Relaxed surfaces of CaCo7Si3 (P4/nmm)

Miller indices refer to the conventional cell with roughly a = 4.0 Å, c = 18.4 Å. A slab's termination, or an adsorbate's site, needn't be the most stable one. Unless it was free, the lattice is the bulk crystal's, which may come from another functional.

A (001) slab (2 Ca, 14 Co and 6 Si atoms, net moment 17.5 μB), relaxed in r2SCAN:
22
Lattice="3.935 0 0 0 3.935 0 0 0 30.5426" pbc="T T F"
Ca 2.951 2.951 7.488
Si 0.984 0.984 8.553
Co 2.951 0.984 9.797
Co 0.984 2.951 9.797
Si 2.951 2.951 11.065
Co 0.984 0.984 11.15
Co 2.951 0.984 12.513
Co 0.984 2.951 12.513
Si 0.984 0.984 13.875
Co 2.951 2.951 13.895
Co 2.951 0.984 15.271
Co 0.984 2.951 15.271
Co 0.984 0.984 16.647
Si 2.951 2.951 16.668
Co 2.951 0.984 18.029
Co 0.984 2.951 18.029
Co 2.951 2.951 19.392
Si 0.984 0.984 19.478
Co 2.951 0.984 20.746
Co 0.984 2.951 20.746
Si 2.951 2.951 21.99
Ca 0.984 0.984 23.055

A (111) slab (8 Ca, 56 Co and 24 Si atoms, net moment 77.2 μB), relaxed in r2SCAN:
88
Lattice="5.5649 0 0 2.7824 18.3941 0 0 0 25.6053" pbc="T T F"
Co 2.782 1.55 7.639
Si 5.565 1.326 7.757
Co 4.272 12.763 7.821
Co 6.858 12.763 7.821
Co 5.565 3.887 7.867
Si 2.782 3.887 8.231
Ca 2.782 7.141 8.177
Si 5.565 6.311 8.351
Co 4.183 15.299 8.351
Co 6.947 15.299 8.351
Ca 5.565 10.136 8.637
Co 4.208 18.083 8.727
Co 6.922 18.083 8.727
Si 2.782 11.23 8.806
Co 1.357 2.386 9.318
Co 4.208 2.386 9.318
Co 2.782 13.731 9.31
Si 5.565 13.681 9.456
Co 1.372 5.023 9.624
Co 4.193 5.023 9.624
Co 5.565 16.461 9.726
Si 2.782 16.479 9.806
Co 5.565 0.713 10.312
Si 2.782 0.813 10.317
Co 4.159 12.114 10.503
Co 6.97 12.114 10.503
Co 2.782 3.53 10.857
Si 5.565 3.586 10.857
Co 4.163 14.858 11.006
Co 6.967 14.858 11.006
Si 2.782 6.079 11.136
Ca 5.565 7.082 11.275
Ca 2.782 9.625 11.445
Co 4.189 17.563 11.447
Co 6.941 17.563 11.447
Si 5.565 10.611 11.618
Co 1.385 1.918 11.946
Co 4.18 1.918 11.946
Si 2.782 13.169 12.077
Co 5.565 13.208 12.071
Co 1.39 4.652 12.403
Co 4.175 4.652 12.403
Co 2.782 15.988 12.575
Si 5.565 15.964 12.581
Co 2.782 0.302 13.031
Si 5.565 0.326 13.025
Co 4.175 11.638 13.202
Co 6.955 11.638 13.202
Si 2.782 3.121 13.529
Co 5.565 3.082 13.534
Co 4.18 14.372 13.659
Co 6.95 14.372 13.659
Si 5.565 5.678 13.987
Ca 2.782 6.664 14.16
Co 4.158 17.121 14.158
Co 6.972 17.121 14.158
Ca 5.565 9.208 14.33
Si 2.782 10.211 14.469
Co 1.402 1.432 14.599
Co 4.163 1.432 14.599
Si 5.565 12.703 14.748
Co 2.782 12.76 14.748
Co 1.406 4.175 15.102
Co 4.159 4.175 15.102
Si 2.782 15.477 15.288
Co 5.565 15.577 15.293
Si 5.565 18.205 15.799
Co 2.782 18.223 15.88
Co 4.193 11.266 15.982
Co 6.937 11.266 15.982
Si 5.565 2.609 16.149
Co 2.782 2.559 16.295
Co 4.208 13.904 16.287
Co 6.922 13.904 16.287
Si 2.782 5.06 16.799
Co 4.139 16.601 16.878
Co 6.991 16.601 16.878
Ca 5.565 6.154 16.969
Co 1.382 0.991 17.255
Co 4.183 0.991 17.255
Si 5.565 9.979 17.254
Ca 2.782 9.149 17.428
Si 2.782 12.402 17.374
Co 5.565 12.403 17.738
Co 1.293 3.527 17.784
Co 4.272 3.527 17.784
Si 5.565 14.963 17.848
Co 2.782 14.74 17.966

A (102) slab (6 Ca, 42 Co and 18 Si atoms, net moment 57.8 μB), relaxed in r2SCAN with the first 34 atoms held:
66
Lattice="3.935 0 0 0 19.8126 0 0 0 29.3849" pbc="T T F"
Co 2.951 14.733 11.984
Co 2.951 10.169 12.153
Co 0.984 0.728 12.354
Ca 0.984 6.047 12.512
Si 0.984 16.02 12.541
Co 0.984 11.419 12.694
Co 2.951 17.265 13.08
Si 2.951 12.664 13.233
Ca 2.951 2.824 13.261
Co 2.951 8.143 13.419
Co 0.984 18.515 13.621
Co 0.984 13.951 13.79
Si 0.984 9.308 13.924
Co 2.951 19.759 14.16
Co 2.951 15.214 14.336
Co 2.951 10.637 14.499
Si 0.984 1.085 14.652
Si 2.951 6.223 14.732
Co 0.984 16.483 14.886
Co 0.984 11.906 15.048
Co 0.984 7.361 15.225
Si 2.951 17.813 15.461
Co 2.951 13.17 15.595
Co 2.951 8.606 15.764
Co 0.984 18.978 15.965
Ca 0.984 4.484 16.124
Si 0.984 14.457 16.152
Co 0.984 9.856 16.305
Co 2.951 15.702 16.691
Si 2.951 11.101 16.844
Ca 2.951 1.261 16.873
Co 2.951 6.58 17.031
Co 0.984 16.952 17.232
Co 0.984 12.388 17.401
Si 2.951 9.836 7.434
Co 0.984 10.745 8.052
Co 2.951 11.955 8.604
Ca 0.984 7.923 8.745
Co 0.984 13.068 9.18
Si 2.951 14.342 9.615
Co 2.951 9.837 9.784
Co 0.984 15.559 10.246
Si 0.984 10.961 10.336
Co 2.951 16.799 10.714
Co 2.951 12.264 10.938
Si 2.951 7.886 11.073
Co 0.984 18.027 11.316
Co 0.984 13.522 11.429
Co 0.984 8.959 11.585
Si 2.951 19.319 11.818
Si 0.984 7.802 17.567
Co 2.951 18.162 17.799
Co 2.951 13.599 17.955
Co 2.951 9.093 18.069
Si 0.984 19.235 18.312
Co 0.984 14.856 18.447
Co 0.984 10.321 18.67
Si 2.951 16.16 19.049
Co 2.951 11.561 19.139
Co 0.984 17.284 19.601
Si 0.984 12.778 19.77
Co 2.951 14.053 20.205
Ca 2.951 19.198 20.64
Co 0.984 15.166 20.78
Co 2.951 16.376 21.333
Si 0.984 17.284 21.951

A (101) slab (6 Ca, 42 Co and 18 Si atoms, net moment 56.5 μB), relaxed in r2SCAN with the first 28 atoms held:
66
Lattice="3.935 0 0 0 18.6034 0 0 0 27.4767" pbc="T T F"
Co 2.951 0.824 11.438
Co 0.984 10.961 11.618
Co 0.984 2.155 11.726
Co 2.951 12.287 11.905
Co 2.951 3.481 12.012
Co 0.984 13.618 12.193
Si 0.984 4.693 12.275
Si 2.951 14.944 12.48
Co 0.984 16.315 12.777
Ca 0.984 8.313 13.058
Co 2.951 17.66 13.068
Co 0.984 0.408 13.361
Co 2.951 10.545 13.541
Si 2.951 1.824 13.667
Si 0.984 11.786 13.81
Co 0.984 3.065 13.935
Co 2.951 13.201 14.116
Ca 2.951 5.297 14.419
Co 0.984 14.553 14.409
Co 2.951 15.898 14.7
Si 0.984 17.269 14.997
Si 2.951 8.916 15.202
Co 2.951 18.595 15.284
Co 0.984 10.129 15.464
Co 0.984 1.323 15.572
Co 2.951 11.454 15.751
Co 2.951 2.648 15.858
Co 0.984 12.785 16.039
Si 2.951 11.064 7.355
Co 0.984 12.051 7.798
Co 2.951 13.351 8.087
Co 0.984 14.542 8.44
Si 2.951 15.881 8.622
Ca 0.984 9.388 8.985
Co 0.984 17.185 8.998
Co 2.951 18.488 9.209
Co 0.984 1.177 9.549
Co 2.951 11.505 9.667
Si 2.951 2.536 9.776
Si 0.984 12.696 9.993
Co 0.984 3.737 10.14
Ca 2.951 5.923 10.345
Co 2.951 14.107 10.313
Co 0.984 15.431 10.554
Co 2.951 16.741 10.891
Si 0.984 18.094 11.159
Si 2.951 9.792 11.274
Si 0.984 3.817 16.202
Si 2.951 14.119 16.317
Co 0.984 15.472 16.586
Co 2.951 16.782 16.923
Ca 0.984 7.687 17.132
Co 0.984 18.106 17.164
Co 2.951 9.873 17.336
Si 2.951 0.914 17.484
Si 0.984 11.073 17.701
Co 0.984 2.104 17.81
Co 2.951 12.433 17.927
Co 0.984 13.725 18.267
Ca 2.951 4.221 18.492
Co 2.951 15.028 18.479
Si 0.984 16.332 18.855
Co 2.951 17.671 19.037
Co 0.984 0.258 19.389
Co 2.951 1.559 19.679
Si 0.984 2.545 20.121

A (100) slab (6 Ca, 42 Co and 18 Si atoms, net moment 57.4 μB), relaxed in r2SCAN:
66
Lattice="3.935 0 0 0 18.1825 0 0 0 24.8574" pbc="T T F"
Ca 0.984 7.381 7.148
Si 0.984 11.707 7.358
Co 0.984 1.337 7.546
Si 0.984 4.027 7.477
Co 2.951 12.837 7.518
Si 0.984 16.808 7.525
Co 2.951 0.002 7.594
Co 2.951 2.668 7.603
Co 2.951 5.281 7.561
Co 0.984 14.17 7.555
Co 2.951 15.449 7.621
Si 2.951 6.783 9.337
Ca 2.951 10.418 9.278
Co 0.984 5.448 9.427
Si 2.951 1.371 9.514
Co 0.984 2.755 9.526
Co 2.951 4.121 9.511
Co 0.984 12.726 9.473
Si 2.951 13.987 9.514
Co 0.984 15.448 9.548
Co 2.951 16.804 9.475
Co 0.984 18.164 9.539
Co 2.951 5.55 11.408
Ca 0.984 7.785 11.377
Si 0.984 11.403 11.41
Co 2.951 12.658 11.446
Co 0.984 1.384 11.467
Co 2.951 2.778 11.455
Si 0.984 4.238 11.452
Co 0.984 13.998 11.483
Co 2.951 15.395 11.46
Si 0.984 16.786 11.488
Co 2.951 18.173 11.451
Co 0.984 0.009 13.407
Si 2.951 1.396 13.37
Co 0.984 2.787 13.397
Co 2.951 4.185 13.374
Co 0.984 5.524 13.412
Si 2.951 6.78 13.447
Co 0.984 12.632 13.449
Si 2.951 13.944 13.405
Co 0.984 15.405 13.403
Co 2.951 16.799 13.391
Ca 2.951 10.398 13.48
Co 2.951 0.018 15.319
Co 2.951 2.735 15.309
Si 0.984 4.195 15.343
Co 0.984 14.061 15.346
Co 2.951 15.427 15.332
Si 0.984 16.812 15.344
Co 0.984 1.379 15.382
Co 2.951 5.456 15.384
Co 2.951 12.735 15.43
Si 0.984 11.399 15.52
Ca 0.984 7.764 15.579
Co 0.984 2.734 17.237
Si 2.951 1.375 17.332
Co 2.951 4.012 17.302
Co 0.984 5.346 17.339
Co 0.984 12.902 17.296
Co 0.984 15.514 17.254
Co 2.951 16.845 17.312
Co 0.984 18.18 17.263
Si 2.951 14.156 17.381
Si 2.951 6.476 17.5
Ca 2.951 10.801 17.709

A (112) slab (10 Ca, 70 Co and 30 Si atoms, net moment 96.5 μB), relaxed in r2SCAN with the first 40 atoms held:
110
Lattice="5.5649 0 0 0 19.015 0 0 0 29.0063" pbc="T T F"
Si 2.782 3.574 12.409
Co 1.391 18.396 12.581
Co 4.174 18.396 12.581
Ca 0 4.571 12.715
Co 0 14.034 12.701
Si 2.782 14.009 12.693
Co 1.391 9.706 12.831
Co 4.174 9.706 12.831
Co 1.391 1.98 13.377
Co 4.174 1.98 13.377
Ca 2.782 7.115 13.493
Si 0 16.692 13.514
Co 2.782 16.667 13.507
Co 1.391 12.305 13.627
Co 4.174 12.305 13.627
Si 0 8.113 13.799
Co 0 0.276 14.31
Si 2.782 0.359 14.335
Co 1.391 14.943 14.434
Co 4.174 14.943 14.434
Si 2.782 10.513 14.533
Co 0 10.596 14.559
Si 0 2.759 15.07
Co 1.391 17.582 15.242
Co 4.174 17.582 15.242
Ca 2.782 3.757 15.375
Si 0 13.195 15.354
Co 2.782 13.22 15.362
Co 1.391 8.892 15.492
Co 4.174 8.892 15.492
Co 1.391 1.166 16.037
Co 4.174 1.166 16.037
Ca 0 6.301 16.154
Co 0 15.853 16.167
Si 2.782 15.877 16.175
Co 1.391 11.491 16.287
Co 4.174 11.491 16.287
Si 2.782 7.298 16.459
Co 2.782 18.477 16.971
Si 0 18.56 16.996
Co 1.52 11.674 7.487
Co 4.045 11.674 7.487
Ca 2.782 9.086 8.001
Si 0 10.083 8.375
Co 1.354 13.96 8.365
Co 4.21 13.96 8.365
Co 0 2.099 9.018
Si 2.782 1.845 9.19
Co 1.406 16.574 9.214
Co 4.159 16.574 9.214
Si 2.782 12.226 9.344
Co 0 12.291 9.25
Si 0 4.393 9.768
Ca 2.782 5.22 9.815
Co 1.338 0.166 9.943
Co 4.227 0.166 9.943
Co 2.782 14.896 9.927
Si 0 14.844 10.068
Co 1.395 10.553 10.18
Co 4.17 10.553 10.18
Co 1.392 2.825 10.733
Co 4.173 2.825 10.733
Ca 0 7.917 10.687
Co 0 17.477 10.761
Si 2.782 17.525 10.867
Co 1.394 13.143 11.015
Co 4.171 13.143 11.015
Si 2.782 8.913 11.081
Co 2.782 1.08 11.615
Si 0 1.163 11.666
Co 1.397 15.756 11.803
Co 4.168 15.756 11.803
Si 0 11.347 11.884
Co 2.782 11.395 11.916
Co 1.396 14.14 17.097
Co 4.169 14.14 17.097
Si 0 9.703 17.168
Co 2.782 9.781 17.173
Si 2.782 1.926 17.788
Co 1.378 16.733 17.876
Co 4.187 16.733 17.876
Co 0 12.437 17.974
Si 2.782 12.394 17.982
Ca 0 2.925 18.195
Co 1.379 8.109 18.153
Co 4.186 8.109 18.153
Co 1.384 0.302 18.712
Co 4.181 0.302 18.712
Si 0 15.001 18.831
Co 1.37 10.705 18.862
Co 4.195 10.705 18.862
Co 2.782 15.029 18.889
Ca 2.782 5.735 19.09
Si 0 6.658 19.197
Si 2.782 17.602 19.554
Si 2.782 9.047 19.683
Co 1.434 13.235 19.739
Co 4.131 13.235 19.739
Co 0 17.601 19.654
Co 0 9.007 20.051
Si 0 11.536 20.532
Si 0 0.862 20.555
Co 1.311 15.865 20.577
Co 4.254 15.865 20.577
Co 2.782 11.325 20.65
Ca 2.782 1.828 20.825
Co 1.498 18.214 21.318
Co 4.067 18.214 21.318
Si 2.782 14.248 21.353
Co 0 13.977 21.473

A (112) slab (10 Ca, 70 Co and 30 Si atoms, net moment 95.8 μB), relaxed in r2SCAN:
110
Lattice="5.5649 0 0 0 19.015 0 0 0 27.7777" pbc="T T F"
Ca 0 10.433 7.243
Co 1.326 4.223 7.699
Co 4.238 4.223 7.699
Co 0 0.244 7.783
Si 2.782 10.854 7.847
Si 2.782 0.101 7.898
Co 1.414 14.905 7.905
Co 4.151 14.905 7.905
Co 2.782 2.536 8.348
Co 2.782 13.106 8.529
Si 0 2.644 8.631
Si 0 13.174 8.73
Co 1.332 17.432 8.655
Co 4.233 17.432 8.655
Si 2.782 5.227 9.174
Ca 0 6.26 9.455
Co 1.376 11.445 9.544
Co 4.189 11.445 9.544
Co 0 15.715 9.505
Co 1.394 0.994 9.567
Co 4.17 0.994 9.567
Si 2.782 15.714 9.585
Ca 2.782 8.776 10.044
Co 1.421 3.609 10.218
Co 4.144 3.609 10.218
Si 0 9.748 10.385
Co 2.782 18.266 10.368
Co 1.409 13.97 10.467
Co 4.156 13.97 10.467
Si 0 18.311 10.457
Co 0 1.977 11.241
Si 2.782 2.016 11.238
Co 0 12.208 11.313
Si 2.782 12.15 11.278
Co 1.385 16.574 11.306
Co 4.18 16.574 11.306
Si 0 4.422 11.881
Co 1.399 0.241 12.144
Co 4.166 0.241 12.144
Ca 2.782 5.421 12.173
Co 1.387 10.476 12.167
Co 4.178 10.476 12.167
Si 0 14.82 12.184
Co 2.782 14.839 12.197
Ca 0 7.923 12.84
Co 1.397 2.864 12.943
Co 4.168 2.864 12.943
Co 1.396 13.079 13.042
Co 4.169 13.079 13.042
Co 0 17.506 13.023
Si 2.782 17.531 13.006
Si 2.782 8.846 13.108
Si 0 1.217 13.884
Co 2.782 1.173 13.874
Si 0 11.283 13.894
Co 2.782 11.328 13.903
Co 1.399 15.758 13.889
Co 4.166 15.758 13.889
Si 2.782 3.655 14.669
Co 1.396 18.437 14.736
Co 4.169 18.437 14.736
Co 1.397 9.637 14.834
Co 4.168 9.637 14.834
Co 0 14.009 14.755
Si 2.782 13.985 14.772
Ca 0 4.577 14.937
Co 1.387 2.024 15.611
Co 4.178 2.024 15.611
Ca 2.782 7.08 15.604
Co 1.399 12.26 15.634
Co 4.166 12.26 15.634
Si 0 16.696 15.593
Co 2.782 16.677 15.58
Si 0 8.079 15.897
Co 0 0.292 16.464
Si 2.782 0.35 16.5
Co 0 10.523 16.537
Si 2.782 10.485 16.54
Co 1.385 14.941 16.471
Co 4.18 14.941 16.471
Si 0 13.205 17.321
Co 1.409 17.546 17.311
Co 4.156 17.546 17.311
Si 0 2.753 17.393
Co 2.782 13.25 17.41
Co 1.421 8.892 17.559
Co 4.144 8.892 17.559
Ca 2.782 3.725 17.734
Co 1.376 1.055 18.234
Co 4.189 1.055 18.234
Co 1.394 11.507 18.211
Co 4.17 11.507 18.211
Si 2.782 15.802 18.192
Ca 0 6.24 18.323
Co 0 15.801 18.272
Si 2.782 7.274 18.604
Si 0 18.341 19.048
Si 0 9.857 19.147
Co 1.332 14.083 19.123
Co 4.233 14.083 19.123
Co 2.782 18.409 19.248
Co 2.782 9.964 19.43
Si 2.782 1.647 19.93
Si 2.782 12.399 19.88
Co 1.414 16.611 19.873
Co 4.151 16.611 19.873
Co 0 12.256 19.994
Co 1.326 8.278 20.079
Co 4.238 8.278 20.079
Ca 0 2.067 20.535

A (113) slab (10 Ca, 70 Co and 30 Si atoms, net moment 97.5 μB), relaxed in r2SCAN with the first 39 atoms held:
110
Lattice="5.5649 0 0 2.7824 20.007 0 0 0 27.4201" pbc="T T F"
Si 2.782 4.364 11.577
Si 2.782 18.379 11.888
Co 5.565 18.356 11.877
Ca 5.565 5.312 12.013
Si 5.565 12.12 12.076
Co 2.782 12.199 12.112
Co 1.391 2.656 12.324
Co 4.174 2.656 12.324
Co 4.174 16.524 12.567
Co 6.956 16.524 12.567
Co 4.174 10.386 12.811
Co 6.956 10.386 12.811
Co 5.565 0.843 13.022
Si 2.782 0.922 13.059
Ca 2.782 7.729 13.122
Si 2.782 14.669 13.247
Co 5.565 14.693 13.257
Si 5.565 8.678 13.558
Co 4.174 19.032 13.719
Co 6.956 19.032 13.719
Co 4.174 12.856 13.945
Co 6.956 12.856 13.945
Si 5.565 3.203 14.106
Co 2.782 17.195 14.406
Si 5.565 17.219 14.417
Ca 2.782 4.151 14.541
Si 2.782 10.959 14.605
Co 5.565 11.038 14.641
Co 1.391 1.495 14.853
Co 4.174 1.495 14.853
Co 4.174 15.363 15.096
Co 6.956 15.363 15.096
Co 1.391 9.225 15.34
Co 4.174 9.225 15.34
Co 5.565 19.689 15.551
Si 2.782 19.768 15.587
Ca 5.565 6.569 15.651
Co 2.782 13.532 15.786
Si 5.565 13.508 15.775
Co 4.193 18.842 7.634
Co 6.936 18.842 7.634
Co 4.075 12.967 7.835
Co 7.055 12.968 7.834
Co 5.566 3.342 8.019
Ca 2.783 10.332 7.978
Si 2.782 3.082 8.156
Si 2.782 17.023 8.205
Co 5.565 17.06 8.236
Si 5.565 11.233 8.391
Co 1.351 1.307 8.673
Co 4.214 1.308 8.673
Co 4.182 15.222 8.896
Co 6.948 15.222 8.896
Si 5.564 5.516 9.072
Ca 2.782 6.322 9.207
Co 2.782 19.543 9.294
Si 5.565 19.553 9.386
Co 5.565 13.414 9.549
Si 2.782 13.352 9.662
Co 1.392 3.835 9.819
Co 4.173 3.835 9.819
Co 4.156 17.7 10.09
Co 6.973 17.7 10.09
Co 4.186 11.573 10.284
Co 6.943 11.573 10.284
Ca 5.565 8.882 10.436
Co 2.782 1.988 10.465
Si 5.565 2.068 10.52
Co 2.782 15.847 10.676
Si 5.565 15.849 10.708
Si 2.782 9.85 10.975
Co 1.391 0.181 11.211
Co 4.174 0.181 11.211
Co 4.186 14.035 11.45
Co 6.944 14.035 11.45
Si 2.782 7.502 16.085
Co 4.164 17.852 16.212
Co 6.965 17.852 16.212
Co 4.179 11.716 16.476
Co 6.951 11.717 16.476
Si 2.783 2.025 16.69
Si 2.783 16.043 16.925
Co 5.565 16.033 16.993
Si 5.565 9.844 17.105
Ca 5.565 2.985 17.231
Co 2.782 9.9 17.167
Co 1.383 0.295 17.386
Co 4.182 0.295 17.387
Co 4.169 14.179 17.575
Co 6.961 14.179 17.575
Co 1.387 8.079 17.838
Co 4.178 8.079 17.838
Si 5.565 18.5 17.995
Co 2.782 18.471 18.094
Si 2.782 12.327 18.323
Ca 2.783 5.592 18.477
Co 5.565 12.507 18.508
Si 5.565 6.404 18.589
Co 4.106 16.635 18.786
Co 7.024 16.635 18.786
Co 4.27 10.572 18.927
Co 6.86 10.572 18.927
Si 5.565 0.608 19.284
Si 5.565 14.893 19.323
Co 2.783 14.688 19.438
Si 2.782 8.888 19.489
Ca 2.782 1.521 19.689
Co 5.565 8.632 19.691
Co 4.279 18.865 19.825
Co 6.851 18.864 19.825

A (113) slab (10 Ca, 70 Co and 30 Si atoms, net moment 96.6 μB), relaxed in r2SCAN with the first 40 atoms held:
110
Lattice="5.5649 0 0 2.7824 20.007 0 0 0 27.6635" pbc="T T F"
Si 2.782 4.364 11.577
Si 2.782 18.379 11.888
Co 5.565 18.356 11.877
Ca 5.565 5.312 12.013
Si 5.565 12.12 12.076
Co 2.782 12.199 12.112
Co 1.391 2.656 12.324
Co 4.174 2.656 12.324
Co 4.174 16.524 12.567
Co 6.956 16.524 12.567
Co 4.174 10.386 12.811
Co 6.956 10.386 12.811
Co 5.565 0.843 13.022
Si 2.782 0.922 13.059
Ca 2.782 7.729 13.122
Si 2.782 14.669 13.247
Co 5.565 14.693 13.257
Si 5.565 8.678 13.558
Co 4.174 19.032 13.719
Co 6.956 19.032 13.719
Co 4.174 12.856 13.945
Co 6.956 12.856 13.945
Si 5.565 3.203 14.106
Co 2.782 17.195 14.406
Si 5.565 17.219 14.417
Ca 2.782 4.151 14.541
Si 2.782 10.959 14.605
Co 5.565 11.038 14.641
Co 1.391 1.495 14.853
Co 4.174 1.495 14.853
Co 4.174 15.363 15.096
Co 6.956 15.363 15.096
Co 1.391 9.225 15.34
Co 4.174 9.225 15.34
Co 5.565 19.689 15.551
Si 2.782 19.768 15.587
Ca 5.565 6.569 15.651
Co 2.782 13.532 15.786
Si 5.565 13.508 15.775
Si 2.782 7.517 16.086
Co 4.114 18.819 7.685
Co 4.074 12.989 7.837
Co 7.06 12.99 7.83
Co 5.655 3.321 8.025
Ca 2.784 10.346 7.977
Si 2.729 3.054 8.166
Si 2.777 17.024 8.251
Co 5.569 17.156 8.26
Si 5.566 11.254 8.389
Co 1.34 1.259 8.695
Co 4.223 1.332 8.711
Co 4.216 15.244 8.891
Co 6.951 15.247 8.892
Si 5.546 5.5 9.065
Ca 2.766 6.313 9.202
Co 8.237 19.493 9.25
Si 5.603 19.528 9.327
Co 5.575 13.429 9.552
Si 2.786 13.376 9.659
Co 1.381 3.837 9.848
Co 4.16 3.824 9.798
Co 4.161 17.705 10.106
Co 6.968 17.7 10.094
Co 4.187 11.586 10.28
Co 6.947 11.584 10.28
Ca 5.564 8.895 10.435
Co 2.772 1.978 10.471
Si 5.563 2.057 10.526
Co 2.788 15.846 10.673
Si 5.569 15.852 10.717
Si 2.783 9.859 10.974
Co 1.377 0.159 11.181
Co 4.159 0.178 11.219
Co 4.19 14.035 11.453
Co 6.948 14.038 11.451
Co 4.157 17.853 16.211
Co 6.965 17.85 16.213
Co 6.97 11.702 16.445
Co 4.187 11.722 16.482
Si 2.781 2.022 16.69
Si 2.778 16.036 16.947
Co 5.559 16.042 16.991
Si 5.567 9.824 17.138
Ca 5.566 2.986 17.229
Co 2.793 9.902 17.192
Co 1.377 0.295 17.384
Co 4.182 0.296 17.383
Co 4.187 14.183 17.557
Co 6.944 14.188 17.569
Co 4.184 8.044 17.816
Co 1.404 8.057 17.865
Si 5.561 18.512 18.004
Co 2.772 18.458 18.112
Si 2.745 12.359 18.337
Co 5.676 12.395 18.414
Ca 2.799 5.568 18.461
Si 5.584 6.38 18.598
Co 4.131 16.644 18.773
Co 6.961 16.641 18.771
Co 6.907 10.548 18.952
Co 4.224 10.622 18.968
Si 5.564 0.627 19.275
Co 2.779 14.732 19.403
Si 5.57 14.863 19.413
Si 2.836 8.827 19.497
Co 5.474 8.56 19.639
Ca 2.781 1.534 19.687
Co 4.273 18.899 19.827
Co 6.852 18.898 19.834
Co 4.233 13.069 19.978
